Relaxed structures: Fm-3m Ag(100) on Fd-3m Ti2C(100)

9 cells of Ag(100) on 2 of Ti2C(100), with [01-1] along [001]; the film is strained by −0.6% and −0.6% in the plane and +0.7% along its normal. The learned potential PET-MAD placed the film on the substrate, for up to three pairs of terminations. DFT then relaxed up to 6 Å on each side of the interface, with the rest of the substrate held and the rest of the film rigid, and the same atoms of each slab alone.

The interface (Ag54C24Ti48), relaxed in r2SCAN+rVV10:
126
Lattice="6.0895 6.0895 0 -6.0895 6.0895 0 0 0 38.4" pbc="T T F"
C -4.575 6.089 7.544
C -1.518 6.088 7.546
C 1.515 6.089 7.544
C 4.572 6.088 7.546
Ti -3.045 4.661 7.694
Ti 3.044 4.661 7.694
Ti -3.047 7.515 7.697
Ti 3.043 7.515 7.697
Ti -0.001 1.419 7.775
Ti 0.002 4.67 7.768
Ti -0.001 7.508 7.775
Ti 0.002 10.759 7.768
Ti -1.602 3.047 9.764
Ti 1.597 3.045 9.765
C -3.045 4.576 9.754
C 3.044 4.576 9.754
Ti -4.508 6.088 9.757
Ti -1.583 6.09 9.755
Ti 1.582 6.088 9.757
Ti 4.506 6.09 9.755
C -3.046 7.603 9.755
C 3.044 7.603 9.755
Ti -1.602 9.136 9.764
Ti 1.597 9.134 9.765
Ti -3.045 4.496 11.845
Ti 3.045 4.496 11.845
Ti -3.045 7.687 11.843
Ti 3.044 7.687 11.843
Ti -0.001 1.595 11.914
C -1.52 3.044 11.866
C 1.52 3.044 11.868
Ti 0.001 4.496 11.913
Ti 0 7.684 11.914
C -1.52 9.133 11.866
C 1.52 9.133 11.868
Ti 0.001 10.585 11.913
C 0 1.519 14.014
Ti -1.441 3.044 13.965
Ti 1.441 3.044 13.966
C 0 4.57 14.007
C 0 7.61 14.013
Ti -1.439 9.135 13.964
Ti 1.44 9.135 13.965
C 0.001 10.662 14.017
Ti -4.643 6.09 14.06
Ti -1.445 6.091 14.051
Ti 1.447 6.091 14.051
Ti 4.644 6.09 14.06
Ti 0.001 1.447 16.109
Ti 0.001 4.644 16.098
C -1.539 6.084 16.137
C 1.541 6.083 16.136
Ti 0.001 7.526 16.113
Ti 0.001 10.74 16.115
Ti -3.06 4.634 16.195
Ti 3.063 4.634 16.195
C -4.562 6.095 16.163
C 4.565 6.094 16.165
Ti -3.042 7.544 16.198
Ti 3.044 7.543 16.197
Ti -1.602 3.079 18.198
Ti 1.604 3.08 18.195
Ti -1.586 6.057 18.221
Ti 1.588 6.057 18.219
C -3.067 4.543 18.346
C 3.07 4.543 18.347
Ti -4.468 6.117 18.267
Ti 4.471 6.118 18.269
Ti -1.624 9.088 18.27
Ti 1.628 9.088 18.266
C -3.047 7.629 18.369
C 3.049 7.628 18.368
Ag 0.021 4.54 20.303
Ag 0.024 0.408 20.578
Ag -3.882 4.534 20.644
Ag 3.952 4.534 20.65
Ag 0.024 8.636 20.554
Ag -1.94 2.386 20.802
Ag 2.012 2.381 20.793
Ag -1.965 6.681 20.827
Ag 2.037 6.685 20.816
Ag 0.034 10.614 22.631
Ag 0.037 2.46 22.742
Ag -1.897 4.531 22.683
Ag 1.964 4.532 22.677
Ag 0.038 6.607 22.735
Ag -4.031 6.487 22.765
Ag 4.096 6.489 22.769
Ag -2.005 8.669 22.766
Ag 2.071 8.669 22.762
Ag 0.035 0.44 24.781
Ag -1.981 2.498 24.778
Ag 2.05 2.498 24.78
Ag -4.01 4.532 24.803
Ag 0.035 4.534 24.79
Ag 4.078 4.532 24.802
Ag -1.983 6.567 24.777
Ag 2.052 6.567 24.779
Ag 0.035 8.622 24.775
Ag 0.034 2.502 26.849
Ag -1.995 4.532 26.849
Ag 2.064 4.532 26.849
Ag -4.025 6.562 26.849
Ag 0.034 6.562 26.849
Ag 4.094 6.562 26.849
Ag -1.995 8.592 26.849
Ag 2.064 8.592 26.849
Ag 0.035 10.622 26.849
Ag 0.032 0.471 28.912
Ag -1.998 2.501 28.912
Ag 2.062 2.501 28.912
Ag -4.028 4.531 28.912
Ag 0.032 4.531 28.912
Ag 4.092 4.531 28.912
Ag -1.998 6.561 28.912
Ag 2.062 6.561 28.912
Ag 0.032 8.591 28.912
Ag 0.031 2.502 30.937
Ag -1.998 4.532 30.937
Ag 2.061 4.532 30.937
Ag -4.028 6.562 30.937
Ag 0.031 6.562 30.937
Ag 4.091 6.562 30.937
Ag -1.998 8.592 30.937
Ag 2.061 8.592 30.937
Ag 0.031 10.622 30.937

The strained slab of Fm-3m Ag(100) alone (Ag54), relaxed in r2SCAN+rVV10:
54
Lattice="6.0895 6.0895 0 -6.0895 6.0895 0 0 0 24" pbc="T T F"
Ag 0.035 0.47 6.904
Ag -1.995 2.499 6.904
Ag 2.065 2.499 6.904
Ag -4.024 4.529 6.904
Ag 0.035 4.529 6.904
Ag 4.095 4.529 6.904
Ag -1.995 6.559 6.904
Ag 2.065 6.559 6.904
Ag 0.035 8.589 6.904
Ag 0.036 2.499 8.905
Ag -1.994 4.529 8.905
Ag 2.065 4.529 8.905
Ag -4.024 6.559 8.905
Ag 0.036 6.559 8.905
Ag 4.095 6.559 8.905
Ag -1.994 8.589 8.905
Ag 2.065 8.589 8.905
Ag 0.036 10.618 8.905
Ag 0.036 0.469 10.952
Ag -1.994 2.499 10.952
Ag 2.066 2.499 10.952
Ag -4.023 4.529 10.952
Ag 0.036 4.529 10.952
Ag 4.096 4.529 10.952
Ag -1.994 6.559 10.952
Ag 2.066 6.559 10.952
Ag 0.036 8.589 10.952
Ag 0.037 2.499 13.028
Ag -1.993 4.529 13.028
Ag 2.067 4.529 13.028
Ag -4.022 6.559 13.028
Ag 0.037 6.559 13.028
Ag 4.097 6.559 13.028
Ag -1.993 8.589 13.028
Ag 2.067 8.589 13.028
Ag 0.037 10.619 13.028
Ag 0.035 0.468 15.091
Ag -1.995 2.498 15.091
Ag 2.064 2.498 15.091
Ag -4.025 4.528 15.091
Ag 0.034 4.528 15.091
Ag 4.094 4.528 15.091
Ag -1.995 6.558 15.091
Ag 2.064 6.558 15.091
Ag 0.034 8.588 15.091
Ag 0.034 2.499 17.116
Ag -1.996 4.529 17.116
Ag 2.064 4.529 17.116
Ag -4.026 6.559 17.116
Ag 0.034 6.559 17.116
Ag 4.094 6.559 17.116
Ag -1.996 8.589 17.116
Ag 2.064 8.589 17.116
Ag 0.034 10.619 17.116
